Relaxed crystal structures

ZnBeO2 (I-42d), relaxed in r2SCAN:
{"group": "I-42d", "cell": {"a": 4.262, "c": 7.93}, "sites": [["Zn", "4a", 0, 0, 0], ["Be", "4b", 0, 0, 0.5], ["O", "8d", 0.3119, 0.25, 0.125]]}

ZnBeO2 (Pna21), relaxed in r2SCAN:
{"group": "Pna2_1", "cell": {"a": 5.054, "b": 5.975, "c": 4.787}, "sites": [["Zn", "4a", 0.0897, 0.6231, 0.989], ["Be", "4a", 0.0709, 0.125, -0.0077], ["O", "4a", 0.0513, 0.0959, 0.3351], ["O", "4a", 0.1102, 0.6534, 0.4015]]}

SrZn2O3 (Immm), relaxed in r2SCAN:
{"group": "Immm", "cell": {"a": 3.323, "b": 4.261, "c": 10.447}, "sites": [["Sr", "2a", 0, 0, 0], ["Zn", "4i", 0, 0, 0.3118], ["O", "2c", 0.5, 0.5, 0], ["O", "4j", 0.5, 0, 0.1983]]}

SrZn2O3 (Pmn21), relaxed in r2SCAN:
{"group": "Pmn2_1", "cell": {"a": 3.381, "b": 9.164, "c": 5.35}, "sites": [["Sr", "2a", 0, 0.6069, 0.37], ["Zn", "2a", 0, 0.0372, -0.1221], ["Zn", "2a", 0, 0.2563, 0.3937], ["O", "2a", 0, 0.0602, 0.2525], ["O", "2a", 0, 0.2335, 0.753], ["O", "2a", 0, 0.613, 0.8365]]}

SrZn2O3 (Pmn21), relaxed in r2SCANh:
{"group": "Pmn2_1", "cell": {"a": 3.372, "b": 9.155, "c": 5.33}, "sites": [["Sr", "2a", 0, 0.606, 0.37], ["Zn", "2a", 0, 0.0379, -0.1191], ["Zn", "2a", 0, 0.2555, 0.3954], ["O", "2a", 0, 0.0595, 0.2557], ["O", "2a", 0, 0.2338, 0.7552], ["O", "2a", 0, 0.6139, 0.8378]]}

KZnP (P63/mmc), relaxed in r2SCAN:
{"group": "P6_3/mmc", "cell": {"a": 4.061, "c": 10.132}, "sites": [["K", "2a", 0, 0, 0], ["Zn", "2c", "1/3", "2/3", 0.25], ["P", "2d", "1/3", "2/3", 0.75]]}

MgZn3Te4 (I-42m), relaxed in r2SCAN:
{"group": "I-42m", "cell": {"a": 6.209, "c": 12.383}, "sites": [["Mg", "2a", 0, 0, 0], ["Zn", "2b", 0, 0, 0.5], ["Zn", "4d", 0, 0.5, 0.25], ["Te", "8i", 0.2412, 0.2412, 0.3715]]}
